Relaxed structures: Fm-3m NdS(100) on Pnma GeSe(001)

8 cells of NdS(100) on 3 of GeSe(001), with [010] along [100]; the film is strained by −1.0% and −4.9% in the plane and +0.6% along its normal. The learned potential PET-MAD placed the film on the substrate, for up to three pairs of terminations. DFT then relaxed up to 6 Å on each side of the interface, with the rest of the substrate held and the rest of the film rigid, and the same atoms of each slab alone.

The strained slab of Fm-3m NdS(100) alone (40 Nd and 40 S atoms), relaxed in r2SCAN+rVV10:
80
Lattice="0 10.9043 0 -11.3563 0 0 0 0 25.6" pbc="T T F"
S -10.414 1.193 6.822
S -4.736 1.193 6.822
S -7.575 3.919 6.822
S -1.897 3.919 6.822
S -10.414 6.645 6.822
S -4.736 6.645 6.822
S -7.575 9.371 6.822
S -1.897 9.371 6.822
Nd -7.575 1.193 7.208
Nd -1.897 1.193 7.208
Nd -10.414 3.919 7.208
Nd -4.736 3.919 7.208
Nd -7.575 6.646 7.208
Nd -1.897 6.646 7.208
Nd -10.414 9.371 7.208
Nd -4.736 9.371 7.208
Nd -10.413 1.192 9.833
Nd -4.735 1.192 9.832
Nd -7.574 3.918 9.832
Nd -1.896 3.918 9.833
Nd -10.413 6.644 9.832
Nd -4.735 6.644 9.833
Nd -7.574 9.37 9.833
Nd -1.896 9.37 9.832
S -7.574 1.192 9.986
S -1.896 1.192 9.986
S -10.413 3.918 9.986
S -4.735 3.918 9.986
S -7.574 6.644 9.986
S -1.896 6.644 9.986
S -10.413 9.37 9.986
S -4.735 9.37 9.986
S -10.412 1.19 12.804
Nd -7.573 1.19 12.804
S -4.734 1.19 12.804
Nd -1.894 1.19 12.804
Nd -10.412 3.916 12.804
S -7.573 3.916 12.804
Nd -4.734 3.916 12.804
S -1.894 3.916 12.804
S -10.412 6.642 12.804
Nd -7.573 6.642 12.804
S -4.734 6.642 12.804
Nd -1.894 6.642 12.804
Nd -10.412 9.368 12.804
S -7.573 9.368 12.804
Nd -4.734 9.368 12.804
S -1.894 9.368 12.804
Nd -10.412 1.194 15.782
S -7.574 1.195 15.759
Nd -4.734 1.194 15.782
S -1.896 1.195 15.759
S -10.414 3.921 15.759
Nd -7.573 3.92 15.782
S -4.735 3.921 15.759
Nd -1.895 3.92 15.782
Nd -10.412 6.646 15.782
S -7.574 6.647 15.759
Nd -4.734 6.646 15.782
S -1.896 6.647 15.759
S -10.414 9.373 15.759
Nd -7.573 9.372 15.782
S -4.735 9.373 15.759
Nd -1.895 9.372 15.782
Nd -7.573 1.198 18.613
Nd -1.895 1.198 18.613
Nd -10.412 3.924 18.613
Nd -4.734 3.924 18.613
Nd -7.573 6.65 18.613
Nd -1.895 6.65 18.613
Nd -10.412 9.376 18.613
Nd -4.734 9.376 18.613
S -10.412 1.198 18.938
S -4.734 1.198 18.938
S -7.573 3.924 18.938
S -1.895 3.924 18.938
S -10.412 6.65 18.938
S -4.734 6.65 18.938
S -7.573 9.376 18.938
S -1.895 9.376 18.938
